Relaxed structures: Fm-3m SrF2(111) on I41/a SrMoO4(101)

5 cells of SrF2(111) on 2 of SrMoO4(101), with [1-21] along [11-1]; the film is strained by +1.9% and −4.3% in the plane and +1.3% along its normal. The learned potential PET-MAD placed the film on the substrate, for up to three pairs of terminations. DFT then relaxed up to 6 Å on each side of the interface, with the rest of the substrate held and the rest of the film rigid, and the same atoms of each slab alone.

The interface (60 F, 16 Mo, 64 O and 46 Sr atoms), relaxed in r2SCAN+rVV10:
186
Lattice="-2.6959 6.5289 0 -8.0876 -6.5289 0 0 0 53.76" pbc="T T F"
O -6.443 -0.401 7.429
O -1.051 -0.401 7.429
Sr -8.027 1.499 7.731
Sr -2.635 1.499 7.731
O -4.772 -2.677 7.805
O -2.076 3.852 7.805
O -7.415 -3.726 8.341
O -4.719 2.803 8.341
Mo -5.387 -1.223 8.572
Mo -2.691 5.306 8.572
O -9.386 -0.143 8.895
O -3.995 -0.143 8.895
O -6.663 1.33 9.716
O -1.271 1.33 9.716
Mo -8.078 -3.981 9.942
Mo -5.382 2.548 9.942
O -6.198 -1.604 10.118
O -3.502 4.925 10.118
O -8.848 -2.562 10.682
O -3.456 -2.562 10.682
O -6.756 -4.548 10.986
O -4.06 1.981 10.986
Sr -8.09 -0.189 11.145
Sr -2.698 -0.189 11.145
Sr -5.392 -2.858 12.364
Sr -2.696 3.671 12.364
O -6.663 1.541 12.494
O -1.272 1.541 12.494
O -10.022 -0.455 12.838
O -4.63 -0.455 12.838
O -7.326 -1.377 13.257
O -1.934 -1.377 13.257
Mo -8.088 -5.566 13.592
Mo -5.392 0.963 13.592
O -6.816 -4.359 13.881
O -4.12 2.17 13.881
O -9.359 -2.952 14.531
O -3.968 -2.952 14.531
Mo -8.088 -1.745 14.82
Mo -2.696 -1.745 14.82
O -6.153 0.596 15.155
O -0.761 0.596 15.155
O -8.849 -0.327 15.573
O -3.457 -0.327 15.573
O -6.816 -2.323 15.918
O -4.12 4.206 15.918
Sr -8.088 2.076 16.047
Sr -2.696 2.076 16.047
Sr -5.392 -0.632 17.275
Sr -2.696 5.897 17.275
O -9.359 -2.761 17.404
O -3.968 -2.761 17.404
O -7.326 -4.757 17.749
O -4.63 1.772 17.749
O -7.326 0.849 18.167
O -1.935 0.849 18.167
Mo -8.088 -3.339 18.503
Mo -5.392 3.189 18.503
O -6.816 -2.132 18.791
O -4.12 4.396 18.791
O -9.359 -0.725 19.441
O -3.968 -0.725 19.441
Mo -8.088 0.482 19.73
Mo -2.696 0.482 19.73
O -8.849 -3.707 20.066
O -6.153 2.822 20.066
O -6.153 -4.63 20.484
O -3.457 1.899 20.484
O -6.823 -0.108 20.82
O -1.433 -0.099 20.823
Sr -5.388 -2.234 21.006
Sr -2.697 4.295 20.957
Sr -8.074 -4.913 22.164
Sr -5.408 1.607 22.166
O -9.415 -0.545 22.333
O -4.026 -0.561 22.393
O -4.638 4.003 22.606
O -7.316 -2.535 22.713
O -1.901 3.023 23.08
O -4.556 -3.462 23.299
Mo -8.118 -1.11 23.416
Mo -2.686 -1.127 23.417
O -6.831 0.098 23.644
O -1.466 0.155 23.627
O -6.726 -4.975 24.417
O -4.116 1.59 24.364
Mo -2.77 2.73 24.606
Mo -5.346 -3.923 24.828
O -8.807 -1.387 25.001
O -3.343 -1.408 25.02
O -3.451 4.218 25.203
Sr -5.381 -0.137 25.637
Sr -0.097 0.052 25.647
O -5.964 -2.535 25.748
O -6.973 1.765 25.943
O -1.713 2.067 25.879
F -7.498 -4.75 27.56
F -3.644 0.729 27.558
F -2.8 5.063 27.708
F -6.939 -0.459 27.753
F -3.859 -2.989 28.037
Sr -1.91 2.578 28.334
Sr -6.192 -2.719 28.427
Sr -2.458 -1.253 28.616
Sr -9.261 -0.084 28.75
Sr -5.71 1.412 28.715
F -8.493 -2.314 29.343
F -1 0.538 29.43
F -4.085 3.106 29.395
F -4.782 -0.814 29.496
F -7.987 1.748 29.541
F -6.249 -2.653 31.065
F -2.446 -1.339 31.077
F -9.449 -0.074 31.133
F -5.688 1.315 31.142
F -1.916 2.584 31.073
Sr -8.529 -2.229 31.946
Sr -4.782 -0.894 31.942
Sr -1.012 0.441 31.942
Sr -4.193 3.047 31.949
Sr -8.007 1.748 32
F -7.619 -4.345 32.816
F -3.845 -3.039 32.816
F -7.08 -0.427 32.816
F -3.305 0.879 32.816
F -2.766 4.796 32.816
F -8.565 -2.212 34.468
F -4.791 -0.906 34.468
F -1.016 0.4 34.468
F -8.026 1.706 34.468
F -4.251 3.012 34.468
Sr -7.643 -4.367 35.331
Sr -3.869 -3.061 35.331
Sr -7.104 -0.449 35.331
Sr -3.33 0.857 35.331
Sr -2.79 4.774 35.331
F -6.181 -2.604 36.194
F -2.407 -1.298 36.194
F -9.416 0.008 36.194
F -5.642 1.314 36.194
F -1.868 2.619 36.194
F -7.666 -4.388 37.846
F -3.892 -3.082 37.846
F -7.127 -0.471 37.846
F -3.353 0.835 37.846
F -2.814 4.753 37.846
Sr -6.205 -2.626 38.709
Sr -2.431 -1.32 38.709
Sr -9.44 -0.014 38.709
Sr -5.666 1.292 38.709
Sr -1.892 2.598 38.709
F -8.518 -2.168 39.573
F -4.743 -0.862 39.573
F -0.969 0.443 39.573
F -7.978 1.749 39.573
F -4.204 3.055 39.573
F -6.228 -2.647 41.224
F -2.454 -1.341 41.224
F -9.463 -0.035 41.224
F -5.689 1.27 41.224
F -1.915 2.576 41.224
Sr -8.535 -2.191 42.089
Sr -4.761 -0.886 42.089
Sr -0.987 0.42 42.089
Sr -7.996 1.726 42.089
Sr -4.222 3.032 42.089
F -7.618 -4.345 42.958
F -3.843 -3.039 42.958
F -7.078 -0.428 42.958
F -3.304 0.878 42.958
F -2.765 4.795 42.958
F -8.575 -2.217 44.581
F -4.801 -0.911 44.581
F -1.026 0.394 44.581
F -8.036 1.7 44.581
F -4.261 3.006 44.581
Sr -7.652 -4.372 45.451
Sr -3.878 -3.067 45.451
Sr -7.113 -0.455 45.451
Sr -3.339 0.851 45.451
Sr -2.8 4.768 45.451
F -6.203 -2.62 46.304
F -2.429 -1.314 46.304
F -9.438 -0.009 46.304
F -5.664 1.297 46.304
F -1.889 2.603 46.304

The strained slab of Fm-3m SrF2(111) alone (60 F and 30 Sr atoms), relaxed in r2SCAN+rVV10:
90
Lattice="-2.6959 6.5289 0 -8.0876 -6.5289 0 0 0 32" pbc="T T F"
F -7.641 -4.367 6.716
F -3.867 -3.061 6.716
F -7.102 -0.449 6.716
F -3.328 0.856 6.716
F -2.788 4.774 6.716
Sr -6.192 -2.614 7.57
Sr -2.418 -1.308 7.57
Sr -9.427 -0.002 7.57
Sr -5.653 1.304 7.57
Sr -1.879 2.61 7.57
F -8.505 -2.159 8.44
F -4.731 -0.853 8.44
F -0.956 0.453 8.44
F -7.966 1.758 8.44
F -4.191 3.064 8.44
F -6.229 -2.645 10.061
F -2.455 -1.339 10.061
F -9.464 -0.033 10.061
F -5.69 1.273 10.061
F -1.916 2.578 10.061
Sr -8.541 -2.188 10.931
Sr -4.767 -0.882 10.931
Sr -0.993 0.424 10.931
Sr -8.002 1.73 10.931
Sr -4.228 3.036 10.931
F -7.618 -4.343 11.797
F -3.844 -3.037 11.797
F -7.079 -0.425 11.797
F -3.305 0.88 11.797
F -2.766 4.798 11.797
F -8.564 -2.21 13.448
F -4.79 -0.904 13.448
F -1.016 0.402 13.448
F -8.025 1.708 13.448
F -4.251 3.013 13.448
Sr -7.643 -4.365 14.312
Sr -3.868 -3.059 14.312
Sr -7.103 -0.447 14.312
Sr -3.329 0.858 14.312
Sr -2.79 4.776 14.312
F -6.181 -2.602 15.175
F -2.406 -1.296 15.175
F -9.416 0.01 15.175
F -5.641 1.316 15.175
F -1.867 2.621 15.175
F -7.666 -4.386 16.827
F -3.892 -3.08 16.827
F -7.127 -0.469 16.827
F -3.352 0.837 16.827
F -2.813 4.754 16.827
Sr -6.205 -2.624 17.69
Sr -2.431 -1.318 17.69
Sr -9.44 -0.012 17.69
Sr -5.666 1.294 17.69
Sr -1.891 2.599 17.69
F -8.517 -2.166 18.553
F -4.743 -0.861 18.553
F -0.969 0.445 18.553
F -7.978 1.751 18.553
F -4.204 3.057 18.553
F -6.228 -2.645 20.205
F -2.454 -1.339 20.205
F -9.463 -0.033 20.205
F -5.689 1.272 20.205
F -1.915 2.578 20.205
Sr -8.535 -2.19 21.07
Sr -4.761 -0.884 21.07
Sr -0.987 0.422 21.07
Sr -7.996 1.728 21.07
Sr -4.222 3.034 21.07
F -7.617 -4.343 21.939
F -3.843 -3.037 21.939
F -7.078 -0.426 21.939
F -3.304 0.88 21.939
F -2.765 4.797 21.939
F -8.574 -2.215 23.562
F -4.8 -0.909 23.562
F -1.026 0.396 23.562
F -8.035 1.702 23.562
F -4.261 3.008 23.562
Sr -7.652 -4.37 24.432
Sr -3.878 -3.065 24.432
Sr -7.113 -0.453 24.432
Sr -3.339 0.853 24.432
Sr -2.8 4.77 24.432
F -6.202 -2.618 25.284
F -2.428 -1.312 25.284
F -9.437 -0.007 25.284
F -5.663 1.299 25.284
F -1.889 2.605 25.284
